Relaxed surfaces of Sb3YSi4Te12As16 (P1)

Miller indices refer to the conventional cell with roughly a = 14.4 Å, b = 7.2 Å, c = 13.1 Å, alpha = 90.0°, beta = 90.0°, gamma = 120.0°. A slab's termination, or an adsorbate's site, needn't be the most stable one. Unless it was free, the lattice is the bulk crystal's, which may come from another functional.

A (001) slab (16 As, 3 Sb, 4 Si, 12 Te and 1 Y atoms), relaxed in r2SCAN with the first 8 atoms held:
36
Lattice="7.2057 0 0 0.0002 12.4798 0 0 0 24.5354" pbc="T T F"
Te 4.829 0.019 12.948
Te 1.209 2.032 12.947
Te 1.193 10.398 12.946
Te 4.777 4.185 12.958
Te 1.218 6.235 12.952
Te 4.791 8.32 12.953
Si 3.602 6.258 13.763
Si 0.001 12.46 13.763
As 5.4 1.029 7.669
As 1.789 1.051 7.668
As 3.614 4.165 7.669
As 7.204 4.16 7.666
As 1.797 7.268 7.664
As 5.392 7.289 7.665
As 0.01 10.406 7.664
As 3.601 10.402 7.66
As 3.586 0.001 9.025
As 7.204 0 9.037
As 1.808 3.133 9.028
As 5.409 3.109 9.028
As 3.601 6.243 9.036
As 7.191 6.243 9.024
As 1.807 9.349 9.021
As 5.409 9.372 9.022
Y 3.602 2.08 14.913
Sb 7.205 4.156 14.921
Sb -0.001 8.323 14.911
Sb 3.602 10.405 14.921
Si 3.604 6.259 16.066
Si 0 12.46 16.067
Te 2.38 0.013 16.882
Te 5.999 2.037 16.88
Te 2.422 4.187 16.87
Te 5.989 6.23 16.873
Te 2.417 8.324 16.872
Te 6.005 10.399 16.878
